Relaxed surfaces of CoSbTe (P213)

Miller indices refer to the conventional cell with roughly a = 6.2 Å. A slab's termination, or an adsorbate's site, needn't be the most stable one. Unless it was free, the lattice is the bulk crystal's, which may come from another functional.

A (100) slab (8 Co, 8 Sb and 8 Te atoms), relaxed in r2SCAN+rVV10:
24
Lattice="6.2253 0 0 0 6.2253 0 0 0 25.2508" pbc="T T F"
Te 0.858 5.256 7.177
Sb 2.132 2.082 7.262
Co 0.028 3.111 8.14
Co 3.037 6.205 8.171
Sb 5.401 0.779 8.717
Te 3.912 3.882 8.653
Te 2.291 0.902 10.302
Sb 0.823 4.034 10.286
Co 6.222 0.073 11.068
Co 3.111 3.177 11.056
Te 5.413 2.376 11.867
Sb 3.93 5.475 11.871
Sb 2.296 2.362 13.38
Te 0.813 5.489 13.384
Co 3.114 0.065 14.195
Co 0.003 3.185 14.182
Te 3.934 4.014 14.949
Sb 5.402 0.922 14.965
Sb 0.825 3.892 16.534
Te 2.314 0.77 16.598
Co 3.188 3.093 17.08
Co 6.197 6.224 17.111
Sb 4.093 5.194 17.989
Te 5.367 2.143 18.074

A (100) slab (8 Co, 8 Sb and 8 Te atoms), relaxed in r2SCAN+rVV10:
24
Lattice="6.2253 0 0 0 6.2253 0 0 0 26.7255" pbc="T T F"
Te 4.403 3.282 7.891
Sb 5.129 0.253 8.025
Co 3.154 5.25 8.868
Te 1.974 1.11 9.109
Sb 0.889 4.205 9.427
Co 3.194 3.117 10.231
Co 6.145 0.084 10.337
Te 5.439 2.352 11.085
Sb 3.95 5.421 11.134
Sb 2.314 2.267 12.473
Te 0.799 5.423 12.562
Co 3.099 0.007 13.363
Co 6.211 3.105 13.363
Te 3.912 3.915 14.164
Sb 5.426 0.846 14.253
Te 2.326 0.761 15.641
Sb 0.837 3.917 15.591
Co 3.032 3.029 16.389
Co 0.082 6.221 16.495
Sb 4.001 5.133 17.298
Te 5.086 2.003 17.617
Co 0.042 4.088 17.857
Sb 2.016 2.859 18.701
Te 1.291 6.055 18.835

A (211) slab (40 Co, 40 Sb and 40 Te atoms), relaxed in r2SCAN+rVV10 with the first 36 atoms held:
120
Lattice="10.7825 0 0 0 17.6078 0 0 0 26.9935" pbc="T T F"
Te 8.518 1.145 11.564
Sb 5.863 3.356 11.621
Te 8.518 9.948 11.564
Sb 5.863 12.159 11.621
Co 3.593 0.004 12.223
Co 3.593 4.402 12.229
Co 3.593 8.807 12.223
Co 3.593 13.206 12.229
Te 1.33 5.458 12.835
Te 1.33 14.262 12.835
Sb 9.457 7.649 12.892
Sb 9.457 16.453 12.892
Sb 5.863 0 13.433
Sb 5.863 8.804 13.433
Sb 0.383 2.201 13.496
Te 3.199 2.201 13.496
Co 7.193 2.201 13.496
Te 8.518 4.402 13.547
Co 7.187 6.599 13.494
Sb 0.383 11.005 13.496
Te 3.199 11.005 13.496
Co 7.193 11.005 13.496
Te 8.518 13.206 13.547
Co 7.187 15.403 13.494
Te 4.924 5.546 14.106
Te 4.924 14.35 14.106
Sb 2.268 7.758 14.162
Sb 2.268 16.561 14.162
Co 10.781 0 14.771
Co 10.781 4.405 14.764
Co 10.781 8.804 14.771
Co 10.781 13.209 14.764
Te 8.518 1.056 15.376
Sb 5.863 3.247 15.433
Te 8.518 9.86 15.376
Sb 5.863 12.051 15.433
Te 7.727 14.214 7.309
Co 0.169 17.542 7.524
Te 7.988 5.676 7.635
Sb 5.84 7.718 7.768
Sb 5.83 16.513 7.755
Sb 2.519 0.013 8.29
Te 10.523 2.151 8.279
Te 4.87 4.332 8.309
Sb 2.658 8.823 8.252
Te 10.396 11.466 8.347
Te 4.814 13.18 8.291
Co 3.697 15.399 8.504
Co 3.734 6.57 8.559
Co 3.644 2.215 8.665
Co 3.691 11.029 8.694
Sb 7.638 10.998 8.686
Co 9.746 14.072 8.668
Sb 7.702 2.214 8.781
Te 1.407 5.636 8.915
Te 1.391 14.453 8.979
Sb 9.383 7.725 9.073
Sb 9.378 16.491 9.055
Co 7.174 13.222 9.631
Co 7.157 4.403 9.677
Co 7.144 8.801 9.704
Co 7.124 17.587 9.663
Te 4.918 1.034 10.365
Sb 2.249 3.351 10.358
Te 4.925 9.827 10.361
Sb 2.263 12.106 10.381
Sb 9.474 4.437 10.84
Te 1.352 0.003 10.929
Co 0.001 2.206 10.903
Co 10.779 6.603 10.9
Te 1.34 8.812 10.85
Co 0.007 11.001 10.941
Sb 9.495 13.152 10.891
Co 0.019 15.409 10.926
Sb 3.988 6.57 10.991
Te 6.801 6.599 10.969
Sb 3.994 15.378 10.97
Te 6.791 15.397 10.951
Co 3.604 2.17 16.017
Sb 2.241 4.379 15.984
Co 3.548 6.584 16.047
Te 10.332 6.62 16.03
Co 3.575 11.033 16.046
Sb 7.558 15.411 16.043
Te 10.352 15.452 16.011
Te 4.93 0.016 16.091
Sb 7.511 6.585 16.064
Te 4.869 8.814 16.147
Sb 2.213 13.205 16.1
Co 3.607 15.369 16.082
Te 1.404 1.058 16.61
Sb 9.422 12.201 16.61
Sb 9.459 3.403 16.698
Te 1.321 9.85 16.685
Co 7.187 0.021 17.283
Co 7.148 4.378 17.319
Co 7.141 8.802 17.304
Co 7.229 13.217 17.311
Te 4.79 5.331 17.974
Sb 2.055 7.364 17.991
Te 5.006 14.235 17.96
Sb 2.22 16.263 17.991
Co 2.637 3.507 18.206
Co 0.194 2.285 18.295
Co 10.64 10.948 18.322
Co 4.697 16.679 18.338
Co 10.504 6.582 18.471
Sb 9.381 8.784 18.509
Sb 3.927 11.482 18.451
Co 10.661 15.433 18.454
Sb 9.546 0.115 18.602
Sb 4.12 1.598 18.583
Te 6.859 2.277 18.665
Te 6.786 11.031 18.672
Te 0.984 13.132 18.813
Sb 6.263 7.571 19.285
Te 8.498 14.319 19.266
Te 0.759 4.424 19.38
Te 8.289 5.544 19.362
Sb 6.889 16.715 19.622

A (201) slab (16 Co, 16 Sb and 16 Te atoms), relaxed in r2SCAN+rVV10:
48
Lattice="6.2253 0 0 0 13.9202 0 0 0 24.7544" pbc="T T F"
Sb 5.948 4.613 7.213
Sb 1.01 1.036 7.292
Te 0.936 9.235 7.705
Co 6.112 6.96 7.791
Te 5.37 12.814 7.789
Co 3.147 13.845 7.773
Te 3.79 7.25 8.42
Te 2.299 3.991 8.451
Co 6.213 2.781 8.919
Co 3.069 9.656 9.028
Sb 3.929 1.698 9.245
Sb 2.21 12.065 9.216
Sb 5.426 10.049 9.9
Sb 0.748 6.683 10.033
Co 3.044 5.595 10.273
Co 6.191 12.506 10.275
Te 0.757 1.017 10.598
Te 5.352 4.473 10.677
Te 3.891 12.87 11.333
Te 2.289 9.43 11.362
Co 3.059 1.401 11.651
Co 6.213 8.367 11.707
Sb 2.239 3.823 11.959
Sb 3.916 7.264 12.042
Sb 0.803 12.224 12.712
Sb 5.352 1.745 12.796
Co 3.1 11.121 13.047
Co 6.172 4.167 13.103
Te 0.778 6.618 13.421
Te 5.401 10.058 13.392
Te 2.239 1.095 14.078
Te 3.87 4.551 14.156
Co 3.079 6.982 14.479
Co 6.156 13.893 14.481
Sb 3.861 12.805 14.722
Sb 2.313 9.439 14.855
Sb 0.816 3.87 15.509
Sb 5.322 7.424 15.538
Co 6.182 9.832 15.727
Co 3.1 2.787 15.836
Te 5.412 1.577 16.304
Te 0.678 12.238 16.335
Co 0.034 5.643 16.981
Te 2.257 6.674 16.965
Te 4.049 10.253 17.05
Co 2.999 12.528 16.964
Sb 2.835 0.955 17.542
Sb 4.122 4.532 17.462

A (221) slab (40 Co, 40 Sb and 40 Te atoms), relaxed in r2SCAN+rVV10 with the first 44 atoms held:
120
Lattice="13.9202 0 0 -5.5681 16.7042 0 0 0 24.6605" pbc="T T F"
Te 9.438 5.466 10.482
Sb -1.689 7.5 10.526
Te 6.654 13.818 10.482
Sb -4.473 15.852 10.526
Sb 3.811 5.91 10.968
Te 6.598 7.953 11.021
Sb 1.027 14.262 10.968
Te 3.814 16.305 11.021
Co 2.785 0.928 11.295
Co 1.389 5.107 11.29
Co 0.001 9.28 11.295
Co -1.395 13.459 11.29
Sb 10.109 2.267 11.563
Te -1.03 4.297 11.602
Sb 7.325 10.619 11.563
Te -3.814 12.649 11.602
Te 4.482 2.701 12.059
Sb 7.257 4.739 12.107
Te 1.698 11.053 12.059
Sb 4.473 13.091 12.107
Co 12.532 1.857 12.326
Co 11.135 6.028 12.328
Co 9.747 10.209 12.326
Co 8.351 14.38 12.328
Sb 6.663 1.004 12.601
Te 1.086 7.322 12.557
Sb 3.879 9.356 12.601
Te -1.698 15.674 12.557
Sb 9.379 7.766 13.043
Sb 6.595 16.118 13.043
Te 1.03 1.457 13.096
Te -1.754 9.809 13.096
Co 8.353 2.784 13.37
Co 6.957 6.963 13.365
Co 5.569 11.136 13.37
Co 4.173 15.315 13.365
Sb 1.757 4.123 13.638
Sb -1.027 12.475 13.638
Te 4.538 6.153 13.677
Te 1.754 14.505 13.677
Te 10.05 4.557 14.134
Te 7.266 12.909 14.134
Sb -1.095 6.595 14.183
Sb -3.879 14.947 14.183
Te 1.326 0.301 7.233
Te -1.589 8.698 7.185
Sb 10.222 6.792 7.469
Te 1.828 16.559 7.632
Sb 7.331 14.382 7.729
Te 4.851 7.924 7.85
Sb 10.21 1.06 7.958
Sb 7.42 9.474 7.98
Te 4.403 3.447 8.196
Co -1.395 6.421 8.345
Te 1.267 11.836 8.324
Co -4.195 14.748 8.312
Co 0.147 2.154 8.443
Co -2.763 10.514 8.386
Co 2.855 1.707 8.514
Sb 6.67 5.823 8.57
Sb 3.868 14.124 8.584
Co 1.511 14.341 8.578
Sb 12.182 3.925 8.832
Te 1.018 6.092 8.829
Sb 9.419 12.267 8.837
Te -1.723 14.374 8.856
Co 8.445 7.49 9.244
Co 5.596 15.78 9.235
Co 9.782 3.168 9.308
Te 4.582 10.914 9.338
Co 6.992 11.606 9.257
Te 7.36 2.526 9.387
Sb 4.525 0.29 9.595
Sb 1.779 8.694 9.648
Te 12.819 0.808 10.011
Sb -0.999 11.235 9.999
Sb 1.697 2.983 10.122
Te 10.058 9.189 10.085
Co 6.965 0.029 10.178
Co 4.195 8.423 10.249
Co 2.783 12.532 10.249
Co 5.575 4.235 10.269
Co 2.766 7.872 14.342
Co 1.406 12.072 14.347
Co 4.171 3.65 14.388
Co -0.025 16.226 14.416
Te 9.495 0.794 14.469
Sb 12.269 2.893 14.617
Sb 9.482 11.238 14.597
Te 6.512 9.227 14.78
Sb 3.778 1.245 15.072
Te 6.623 3.42 15.141
Te 3.819 11.663 15.071
Sb 1.028 9.675 15.242
Co 1.402 0.546 15.332
Co -1.371 8.914 15.344
Co -0.03 4.621 15.434
Co -2.807 12.959 15.436
Sb 7.509 6.077 15.701
Sb 4.571 14.371 15.775
Te 10.207 8.083 15.86
Te 7.369 16.453 15.869
Co 8.362 2.021 16.096
Co 11.037 1.428 16.189
Co 8.396 9.804 16.243
Co 9.88 5.614 16.289
Te 1.722 6.369 16.271
Sb 3.748 8.973 16.331
Co 6.995 13.981 16.313
Te -1.182 14.729 16.265
Sb 1.516 16.663 16.416
Sb 3.515 4.167 16.744
Sb 0.976 12.908 16.655
Te 1.067 2.633 16.817
Te -1.75 11.01 16.787
Te -1.731 5.195 17.297
Te 9.371 13.564 17.317
Co 2.636 14.689 17.257
Sb 7.282 11.712 17.357
Sb 10.007 3.325 17.46

A (211) slab (20 Co, 20 Sb and 20 Te atoms), relaxed in r2SCAN+rVV10 with the first 24 atoms held:
60
Lattice="8.8039 0 0 0 10.7825 0 0 0 26.3815" pbc="T T F"
Te 3.257 1.33 10.952
Sb 1.046 9.457 11.009
Co 0 7.187 11.617
Co 4.398 7.187 11.611
Te 7.747 4.924 12.223
Sb 5.557 2.268 12.28
Sb 4.402 9.457 12.821
Co 2.201 0.004 12.884
Te 0 1.33 12.935
Sb 2.201 3.977 12.884
Te 2.201 6.793 12.884
Co 6.606 10.781 12.882
Te 7.659 8.518 13.494
Sb 5.448 5.863 13.55
Co 4.402 3.593 14.159
Co 8.8 3.593 14.152
Te 3.346 1.33 14.764
Sb 1.155 9.457 14.821
Sb 6.603 0.383 15.425
Te 6.603 3.199 15.425
Sb 0 5.863 15.363
Co 2.205 7.187 15.423
Co 6.603 7.193 15.425
Te 4.402 8.518 15.476
Te 7.5 0.79 6.974
Sb 5.432 9.411 7.166
Sb 4.364 6.289 7.652
Te 0.016 8.491 7.665
Te 2.77 3.224 7.815
Co 6.622 7.323 7.931
Sb 2.204 0.397 8.013
Co 2.171 7.348 8.065
Te 7.596 4.993 8.267
Sb 5.493 2.078 8.592
Co 8.772 0.011 9.044
Co 4.391 10.692 9.14
Sb 1.075 5.85 9.706
Te 3.37 8.512 9.784
Sb 0.016 2.307 10.194
Co 2.258 3.607 10.292
Co 6.597 3.619 10.277
Te 4.421 4.996 10.295
Sb 6.649 7.564 10.36
Te 6.621 10.363 10.389
Te 3.34 4.984 16.007
Sb 1.004 2.27 16.08
Co 4.378 10.772 16.665
Co 8.796 10.752 16.707
Sb 5.764 5.78 17.378
Te 7.882 8.392 17.395
Co 0.821 6.328 17.584
Co 2.094 3.781 17.697
Co 5.381 8.249 17.688
Co 6.561 3.435 17.895
Sb 4.273 2.329 17.994
Sb 2.809 7.713 17.96
Te 2.115 10.456 18.052
Te 7.667 1.206 18.655
Te 8.743 4.434 18.744
Sb 5.31 10.4 18.993

A (221) slab (20 Co, 20 Sb and 20 Te atoms), relaxed in r2SCAN+rVV10 with the first 25 atoms held:
60
Lattice="8.8039 0 0 4.4019 13.2058 0 0 0 25.6443" pbc="T T F"
Sb 9.85 4.438 10.746
Te 8.804 7.718 10.785
Te 12.061 12.443 11.242
Sb 6.603 2.514 11.29
Co 6.606 6.601 11.51
Co 11.005 6.606 11.509
Te 6.603 10.682 11.74
Sb 1.155 0.77 11.783
Sb 4.402 5.484 12.226
Te 3.346 8.774 12.279
Co 4.398 2.932 12.548
Co 8.804 2.936 12.553
Sb 9.85 10.307 12.821
Te 4.402 0.382 12.86
Te 7.659 5.106 13.317
Sb 6.603 8.383 13.365
Co 6.606 12.47 13.586
Co 11.005 12.476 13.584
Te 2.201 3.346 13.815
Sb 9.959 6.639 13.859
Sb 4.402 11.354 14.301
Te 7.747 1.438 14.354
Co 4.398 8.802 14.623
Co 8.804 8.805 14.628
Sb 5.448 2.971 14.896
Sb 1.363 3.98 7.786
Sb 5.765 2.565 7.977
Te 9.055 1.27 8.455
Co 3.98 4.294 8.63
Te 3.047 6.694 9.05
Sb 6.464 11.312 8.972
Te 6.354 5.226 9.253
Sb 10.966 10.163 9.299
Co 7.934 3.339 9.395
Co 6.711 0.842 9.527
Co 2.301 0.572 9.607
Sb 5.399 8.126 9.88
Sb 8.987 12.821 10.034
Te 3.297 2.76 10.323
Co 4.355 10.292 10.492
Co 8.831 10.276 10.495
Te 4.473 6.265 15.055
Te 7.712 10.981 15.337
Sb 2.214 1.008 15.464
Co 2.283 5.08 15.507
Co 6.733 5.073 15.626
Sb 9.955 12.607 15.888
Te 10.947 9.07 16.05
Sb 8.985 3.974 16.296
Co 8.764 1.546 16.549
Te 7.768 7.29 16.544
Co 4.372 1.524 16.693
Sb 5.551 9.077 16.882
Te 4.396 12.274 17.147
Co 11.005 11.069 17.441
Te 3.04 3.685 17.482
Co 6.673 11.19 17.5
Te 6.597 2.486 17.795
Sb 8.864 10.63 18.583
Te 3.463 0.033 18.655

A (221) slab (20 Co, 20 Sb and 20 Te atoms), relaxed in r2SCAN+rVV10 with the first 25 atoms held:
60
Lattice="8.8039 0 0 4.4019 13.2058 0 0 0 25.6443" pbc="T T F"
Sb 9.85 4.438 10.746
Te 8.804 7.718 10.785
Te 12.061 12.443 11.242
Sb 6.603 2.514 11.29
Co 6.606 6.601 11.51
Co 11.005 6.606 11.509
Te 6.603 10.682 11.74
Sb 1.155 0.77 11.783
Sb 4.402 5.484 12.226
Te 3.346 8.774 12.279
Co 4.398 2.932 12.548
Co 8.804 2.936 12.553
Sb 9.85 10.307 12.821
Te 4.402 0.382 12.86
Te 7.659 5.106 13.317
Sb 6.603 8.383 13.365
Co 6.606 12.47 13.586
Co 11.005 12.476 13.584
Te 2.201 3.346 13.815
Sb 9.959 6.639 13.859
Sb 4.402 11.354 14.301
Te 7.747 1.438 14.354
Co 4.398 8.802 14.623
Co 8.804 8.805 14.628
Sb 5.448 2.971 14.896
Sb 1.376 3.995 7.79
Sb 5.767 2.564 7.985
Te 9.059 1.278 8.446
Co 3.981 4.3 8.63
Sb 6.422 11.329 8.974
Te 3.061 6.714 9.067
Te 6.357 5.231 9.26
Sb 10.971 10.14 9.312
Co 7.933 3.337 9.397
Co 6.712 0.841 9.53
Co 2.302 0.577 9.607
Sb 5.455 8.144 9.813
Sb 8.985 12.816 10.03
Te 3.3 2.763 10.322
Co 4.354 10.285 10.5
Co 8.828 10.273 10.497
Te 4.446 6.255 15.054
Te 7.716 10.988 15.336
Sb 2.222 1.021 15.467
Co 2.25 5.074 15.521
Co 6.705 5.085 15.601
Sb 9.968 12.605 15.887
Te 10.945 9.072 16.049
Sb 8.926 3.98 16.291
Co 8.77 1.537 16.548
Te 7.766 7.27 16.531
Co 4.401 1.519 16.695
Sb 5.58 9.079 16.835
Te 4.402 12.27 17.153
Co 11.011 11.065 17.441
Te 3.059 3.658 17.465
Co 6.67 11.181 17.514
Te 6.636 2.395 17.823
Te 3.446 0.03 18.635
Sb 8.873 10.635 18.59

A (100) slab (12 Co, 12 Sb and 12 Te atoms), relaxed in r2SCAN+rVV10 with the first 16 atoms held:
36
Lattice="6.2253 0 0 0 6.2253 0 0 0 31.4761" pbc="T T F"
Te 5.416 2.303 11.878
Sb 3.929 5.409 11.886
Sb 2.296 2.296 13.365
Te 0.809 5.416 13.372
Co 6.223 3.115 14.179
Co 3.11 6.223 14.184
Sb 5.409 0.816 14.998
Te 3.922 3.922 14.991
Te 2.303 0.809 16.485
Sb 0.816 3.929 16.478
Co 0.003 0.003 17.297
Co 3.115 3.11 17.292
Te 5.416 2.303 18.104
Sb 3.929 5.409 18.111
Sb 2.296 2.296 19.591
Te 0.809 5.416 19.598
Te 0.856 5.186 7.181
Sb 2.132 2.011 7.257
Co 0.027 3.039 8.14
Co 3.037 6.134 8.17
Sb 5.399 0.709 8.72
Te 3.911 3.812 8.658
Te 2.295 0.83 10.299
Sb 0.821 3.961 10.283
Co 6.222 0.003 11.067
Co 3.114 3.109 11.057
Co 0.003 3.116 20.409
Co 3.111 6.222 20.419
Sb 5.404 0.849 21.193
Te 3.931 3.943 21.177
Te 2.314 0.699 22.818
Sb 0.826 3.821 22.756
Co 3.188 3.022 23.306
Co 6.198 6.151 23.336
Sb 4.093 5.124 24.219
Te 5.369 2.074 24.296
